Relaxed crystal structures

Li3Mg2In3 (P-4m2), relaxed in r2SCAN:
{"group": "P-4m2", "cell": {"a": 4.974, "c": 6.604}, "sites": [["In", "1a", 0, 0, 0], ["Mg", "1c", 0.5, 0.5, 0.5], ["Mg", "1b", 0.5, 0.5, 0], ["Li", "1d", 0, 0, 0.5], ["In", "2g", 0, 0.5, 0.2634], ["Li", "2g", 0, 0.5, 0.746]]}

Na2LiMg2In3 (P-4m2), relaxed in r2SCAN:
{"group": "P-4m2", "cell": {"a": 5.101, "c": 6.982}, "sites": [["In", "1a", 0, 0, 0], ["Mg", "1c", 0.5, 0.5, 0.5], ["Mg", "1b", 0.5, 0.5, 0], ["Li", "1d", 0, 0, 0.5], ["In", "2g", 0, 0.5, 0.2573], ["Na", "2g", 0, 0.5, 0.7434]]}

MgRhIn (I4mm), relaxed in r2SCAN:
{"group": "I4mm", "cell": {"a": 3.289, "c": 9.598}, "sites": [["Rh", "2a", 0, 0, 0], ["Mg", "2a", 0, 0, 0.6434], ["In", "2a", 0, 0, 0.3398]]}

MgRhIn (P42/mmc), relaxed in r2SCAN:
{"group": "P4_2/mmc", "cell": {"a": 4.515, "c": 5.952}, "sites": [["Mg", "2c", 0, 0.5, 0], ["Rh", "2e", 0, 0, 0.25], ["In", "2d", 0, 0.5, 0.5]]}

MgIrIn (P42/mmc), relaxed in r2SCAN:
{"group": "P4_2/mmc", "cell": {"a": 4.55, "c": 5.913}, "sites": [["Mg", "2c", 0, 0.5, 0], ["Ir", "2e", 0, 0, 0.25], ["In", "2d", 0, 0.5, 0.5]]}

MgCoIn (P42/mmc), relaxed in r2SCAN:
{"group": "P4_2/mmc", "cell": {"a": 4.435, "c": 5.756}, "sites": [["Mg", "2c", 0, 0.5, 0], ["Co", "2e", 0, 0, 0.25], ["In", "2d", 0, 0.5, 0.5]]}

Mg2RhPdIn2 (P-4m2), relaxed in r2SCAN:
{"group": "P-4m2", "cell": {"a": 4.582, "c": 5.906}, "sites": [["Rh", "1a", 0, 0, 0], ["Pd", "1d", 0, 0, 0.5], ["In", "2g", 0, 0.5, 0.2419], ["Mg", "2g", 0, 0.5, 0.7502]]}

MgIrIn (P42/mnm), relaxed in r2SCAN:
{"group": "P4_2/mnm", "cell": {"a": 6.482, "c": 5.883}, "sites": [["Ir", "4e", 0, 0, 0.2253], ["Mg", "4f", 0.2607, 0.2607, 0], ["In", "4g", 0.2613, 0.7387, 0]]}

Mg2RuPdIn2 (P42/nnm), relaxed in r2SCAN:
{"group": "P4_2/nnm", "origin": 1, "cell": {"a": 6.446, "c": 5.966}, "sites": [["Ru", "2a", 0, 0, 0], ["Pd", "2b", 0, 0, 0.5], ["Mg", "4e", 0.25, 0.25, 0.25], ["In", "4f", 0.75, 0.75, 0.75]]}

Mg2RhIrIn2 (P42/nnm), relaxed in LDA:
{"group": "P4_2/nnm", "origin": 1, "cell": {"a": 6.33, "c": 5.843}, "sites": [["Ir", "2a", 0, 0, 0], ["Rh", "2b", 0, 0, 0.5], ["Mg", "4e", 0.25, 0.25, 0.25], ["In", "4f", 0.75, 0.75, 0.75]]}

Mg2RuPtIn2 (P42/nnm), relaxed in r2SCAN:
{"group": "P4_2/nnm", "origin": 1, "cell": {"a": 6.468, "c": 5.936}, "sites": [["Ru", "2a", 0, 0, 0], ["Pt", "2b", 0, 0, 0.5], ["Mg", "4e", 0.25, 0.25, 0.25], ["In", "4f", 0.75, 0.75, 0.75]]}

MgRhIn (Fdd2), relaxed in r2SCAN:
{"group": "Fdd2", "cell": {"a": 9.477, "b": 5.097, "c": 8.501}, "sites": [["Rh", "8a", 0, 0, 0], ["Mg", "8a", 0, 0, 0.3204], ["In", "8a", 0, 0, 0.6708]]}

MgRhIn (P-62m), relaxed in r2SCAN:
{"group": "P-62m", "cell": {"a": 7.657, "c": 3.147}, "sites": [["In", "3f", 0.29, 0, 0], ["Mg", "3g", 0.6172, 0, 0.5], ["Rh", "2c", "1/3", "2/3", 0], ["Rh", "1b", 0, 0, 0.5]]}
